Relaxed structures: Pm-3m NiAl(110) on Fm-3m LaSb(100)

11 cells of NiAl(110) on 6 of LaSb(100), with [1-13] along [011]; the film is strained by +3.5% and −2.4% in the plane and +0.5% along its normal. The learned potential PET-MAD placed the film on the substrate, for up to three pairs of terminations. DFT then relaxed up to 6 Å on each side of the interface, with the rest of the substrate held and the rest of the film rigid, and the same atoms of each slab alone.

The interface (66 Al, 24 La, 66 Ni and 24 Sb atoms), relaxed in r2SCAN+rVV10:
180
Lattice="9.2471 0 0 0 13.8706 0 0 0 35.84" pbc="T T F"
Sb 4.62 0.015 6.646
Sb 9.243 0.015 6.646
Sb 4.62 4.638 6.646
Sb 9.243 4.638 6.646
Sb 4.62 9.261 6.646
Sb 9.243 9.261 6.646
La 2.312 2.329 6.807
La 6.935 2.329 6.807
La 2.312 6.953 6.807
La 6.935 6.953 6.807
La 2.312 11.577 6.807
La 6.935 11.577 6.807
La 0.005 0.013 9.934
La 4.628 0.013 9.934
La 0.005 4.637 9.934
La 4.628 4.637 9.934
La 0.005 9.26 9.934
La 4.628 9.26 9.934
Sb 2.307 2.323 9.964
Sb 6.931 2.323 9.964
Sb 2.307 6.946 9.964
Sb 6.931 6.946 9.964
Sb 2.307 11.57 9.964
Sb 6.931 11.57 9.964
Sb 0.011 4.633 13.132
Sb 9.245 13.865 13.124
La 2.322 2.311 13.194
La 6.936 2.318 13.195
Sb 4.633 4.63 13.19
La 2.332 6.946 13.22
La 6.933 6.935 13.23
Sb 0.005 9.249 13.187
Sb 4.628 9.249 13.241
La 6.926 11.55 13.217
La 2.323 11.561 13.228
Sb 4.624 13.867 13.18
La 9.232 0.024 16.27
La 0.031 4.581 16.284
La 4.705 0.037 16.405
La 4.552 4.561 16.429
La 0.012 9.241 16.373
Sb 2.285 2.274 16.462
Sb 6.986 2.32 16.468
Sb 2.336 6.942 16.526
La 4.643 9.242 16.54
Sb 6.935 11.543 16.523
Sb 7.007 6.807 16.636
Sb 2.258 11.678 16.65
Ni 8.014 1.69 18.888
Ni 1.342 2.946 18.889
Ni 7.253 10.548 18.95
Al 3.437 1.689 19.044
Al 5.929 2.963 19.048
Al 1.74 5.439 19.037
Ni 6.381 5.53 18.984
Ni 8.84 6.717 19.01
Ni 2.11 7.954 18.952
Ni 0.531 11.795 18.988
Ni 2.993 12.982 18.992
Al 7.625 13.059 19.047
Al 4.261 6.76 19.087
Al 6.794 8.109 19.068
Al 2.572 10.398 19.077
Al 5.105 11.744 19.077
Al 0.89 0.439 19.197
Ni 5.467 0.394 19.181
Ni 3.897 4.249 19.197
Al 8.475 4.2 19.218
Al 0.06 9.255 19.311
Ni 4.679 9.25 19.261
Al 6.816 1.079 21.049
Al 0.059 2.315 21.032
Al 8.473 11.172 21.049
Ni 2.167 1.081 21.092
Ni 4.684 2.319 21.099
Al 2.547 3.552 21.052
Ni 7.197 3.55 21.104
Al 5.145 4.882 21.085
Ni 2.976 6.075 21.069
Al 7.62 6.112 21.06
Al 0.895 7.334 21.053
Ni 5.543 7.399 21.096
Al 3.366 8.565 21.098
Al 6 9.939 21.094
Ni 3.826 11.11 21.097
Al 1.745 12.393 21.055
Ni 6.387 12.426 21.066
Al 4.227 13.629 21.079
Ni 0.483 4.854 21.163
Ni 8.034 8.59 21.185
Ni 1.333 9.916 21.184
Ni 8.887 13.653 21.157
Al 0.912 0.433 23.118
Ni 5.527 0.439 23.083
Al 3.421 1.681 23.118
Ni 8.047 1.687 23.113
Ni 1.319 2.946 23.113
Al 5.946 2.951 23.122
Ni 3.84 4.194 23.082
Al 8.456 4.2 23.12
Al 1.752 5.471 23.132
Ni 6.369 5.49 23.112
Al 4.259 6.724 23.109
Ni 8.884 6.726 23.119
Ni 2.154 7.971 23.119
Al 6.774 7.989 23.146
Al 0.061 9.253 23.136
Ni 4.684 9.253 23.086
Al 2.593 10.516 23.146
Ni 7.213 10.533 23.118
Ni 0.485 11.779 23.119
Al 5.11 11.781 23.109
Ni 2.999 13.015 23.108
Al 7.616 13.033 23.128
Ni 2.162 1.057 25.149
Al 6.785 1.056 25.138
Al 0.06 2.317 25.138
Ni 4.684 2.318 25.149
Al 2.582 3.578 25.138
Ni 7.206 3.579 25.149
Ni 0.481 4.84 25.149
Al 5.104 4.839 25.138
Ni 3.003 6.101 25.149
Al 7.625 6.1 25.138
Al 0.9 7.361 25.138
Ni 5.525 7.362 25.149
Al 3.422 8.622 25.138
Ni 8.046 8.623 25.149
Ni 1.321 9.883 25.149
Al 5.944 9.883 25.138
Ni 3.843 11.144 25.149
Al 8.466 11.144 25.138
Al 1.741 12.405 25.138
Ni 6.365 12.405 25.149
Al 4.263 13.666 25.138
Ni 8.887 13.666 25.149
Ni 5.524 0.425 27.125
Ni 8.046 1.686 27.125
Ni 1.321 2.947 27.125
Ni 3.843 4.208 27.125
Ni 6.365 5.469 27.125
Ni 8.887 6.73 27.125
Ni 2.162 7.991 27.125
Ni 4.684 9.252 27.125
Ni 7.205 10.513 27.125
Ni 0.48 11.774 27.125
Ni 3.002 13.035 27.125
Al 0.9 0.425 27.178
Al 3.422 1.686 27.178
Al 5.944 2.947 27.178
Al 8.466 4.208 27.178
Al 1.741 5.469 27.178
Al 4.263 6.73 27.178
Al 6.785 7.991 27.178
Al 0.06 9.252 27.178
Al 2.582 10.513 27.178
Al 5.103 11.774 27.178
Al 7.625 13.035 27.178
Ni 2.162 1.057 29.113
Ni 4.684 2.318 29.113
Ni 7.205 3.579 29.113
Ni 0.48 4.84 29.113
Ni 3.002 6.101 29.113
Ni 5.524 7.362 29.113
Ni 8.046 8.623 29.113
Ni 1.321 9.884 29.113
Ni 3.843 11.145 29.113
Ni 6.365 12.406 29.113
Ni 8.887 13.667 29.113
Al 6.786 1.058 29.235
Al 0.061 2.319 29.235
Al 2.583 3.579 29.235
Al 5.105 4.84 29.235
Al 7.627 6.101 29.235
Al 0.901 7.362 29.235
Al 3.423 8.623 29.235
Al 5.945 9.884 29.235
Al 8.467 11.145 29.235
Al 1.742 12.406 29.235
Al 4.264 13.667 29.235

The strained slab of Pm-3m NiAl(110) alone (66 Al and 66 Ni atoms), relaxed in r2SCAN+rVV10:
132
Lattice="9.2471 0 0 0 13.8706 0 0 0 24" pbc="T T F"
Al 0.902 0.426 6.848
Al 3.424 1.687 6.848
Al 5.946 2.947 6.848
Al 8.468 4.208 6.848
Al 1.743 5.47 6.848
Al 4.264 6.73 6.848
Al 6.786 7.991 6.848
Al 0.061 9.252 6.848
Al 2.583 10.513 6.848
Al 5.105 11.774 6.848
Al 7.627 13.035 6.848
Ni 5.525 0.426 7.031
Ni 8.047 1.687 7.031
Ni 1.322 2.947 7.031
Ni 3.844 4.208 7.031
Ni 6.366 5.469 7.031
Ni 8.888 6.73 7.031
Ni 2.163 7.991 7.031
Ni 4.685 9.252 7.031
Ni 7.207 10.513 7.031
Ni 0.482 11.774 7.031
Ni 3.003 13.035 7.031
Ni 2.163 1.056 8.963
Al 6.786 1.056 8.952
Al 0.061 2.317 8.952
Ni 4.685 2.317 8.963
Al 2.583 3.578 8.952
Ni 7.207 3.578 8.963
Ni 0.482 4.839 8.963
Al 5.105 4.839 8.952
Ni 3.004 6.1 8.963
Al 7.627 6.1 8.952
Al 0.902 7.361 8.952
Ni 5.526 7.361 8.963
Al 3.424 8.622 8.952
Ni 8.047 8.622 8.963
Ni 1.322 9.883 8.963
Al 5.946 9.883 8.952
Ni 3.844 11.144 8.963
Al 8.468 11.144 8.952
Al 1.743 12.405 8.952
Ni 6.366 12.405 8.963
Al 4.264 13.666 8.952
Ni 8.888 13.665 8.963
Al 0.902 0.426 10.985
Ni 5.525 0.426 10.973
Al 3.424 1.687 10.985
Ni 8.047 1.687 10.973
Ni 1.322 2.948 10.973
Al 5.946 2.948 10.985
Ni 3.844 4.208 10.973
Al 8.468 4.209 10.985
Al 1.743 5.47 10.985
Ni 6.366 5.47 10.973
Al 4.264 6.73 10.985
Ni 8.888 6.73 10.973
Ni 2.163 7.991 10.973
Al 6.786 7.992 10.985
Al 0.061 9.252 10.985
Ni 4.685 9.252 10.973
Al 2.583 10.513 10.985
Ni 7.207 10.513 10.973
Ni 0.481 11.774 10.973
Al 5.105 11.774 10.985
Ni 3.003 13.035 10.973
Al 7.627 13.035 10.985
Ni 2.163 1.057 13.017
Al 6.786 1.056 13.007
Al 0.061 2.317 13.007
Ni 4.685 2.318 13.017
Al 2.583 3.578 13.007
Ni 7.207 3.579 13.017
Ni 0.482 4.84 13.017
Al 5.104 4.839 13.007
Ni 3.004 6.101 13.017
Al 7.626 6.1 13.007
Al 0.901 7.361 13.007
Ni 5.526 7.362 13.017
Al 3.423 8.622 13.007
Ni 8.047 8.623 13.017
Ni 1.322 9.884 13.017
Al 5.945 9.883 13.007
Ni 3.844 11.145 13.017
Al 8.467 11.144 13.007
Al 1.742 12.405 13.007
Ni 6.366 12.406 13.017
Al 4.264 13.666 13.007
Ni 8.888 13.667 13.017
Al 0.901 0.426 15.047
Ni 5.525 0.426 14.993
Al 3.423 1.687 15.047
Ni 8.047 1.687 14.993
Ni 1.322 2.947 14.993
Al 5.945 2.948 15.047
Ni 3.844 4.208 14.993
Al 8.467 4.209 15.047
Al 1.742 5.47 15.047
Ni 6.366 5.47 14.993
Al 4.264 6.73 15.047
Ni 8.888 6.73 14.993
Ni 2.163 7.991 14.993
Al 6.786 7.992 15.047
Al 0.061 9.252 15.047
Ni 4.684 9.252 14.993
Al 2.583 10.513 15.047
Ni 7.206 10.513 14.993
Ni 0.481 11.774 14.993
Al 5.104 11.774 15.047
Ni 3.003 13.035 14.993
Al 7.626 13.035 15.047
Ni 2.163 1.057 16.982
Ni 4.684 2.318 16.982
Ni 7.206 3.579 16.982
Ni 0.481 4.84 16.982
Ni 3.003 6.101 16.982
Ni 5.525 7.362 16.982
Ni 8.047 8.623 16.982
Ni 1.322 9.884 16.982
Ni 3.844 11.145 16.982
Ni 6.366 12.406 16.982
Ni 8.888 13.667 16.982
Al 6.787 1.058 17.104
Al 0.062 2.319 17.104
Al 2.584 3.58 17.104
Al 5.106 4.841 17.104
Al 7.627 6.102 17.104
Al 0.902 7.363 17.104
Al 3.424 8.624 17.104
Al 5.946 9.885 17.104
Al 8.468 11.146 17.104
Al 1.743 12.406 17.104
Al 4.265 13.668 17.104
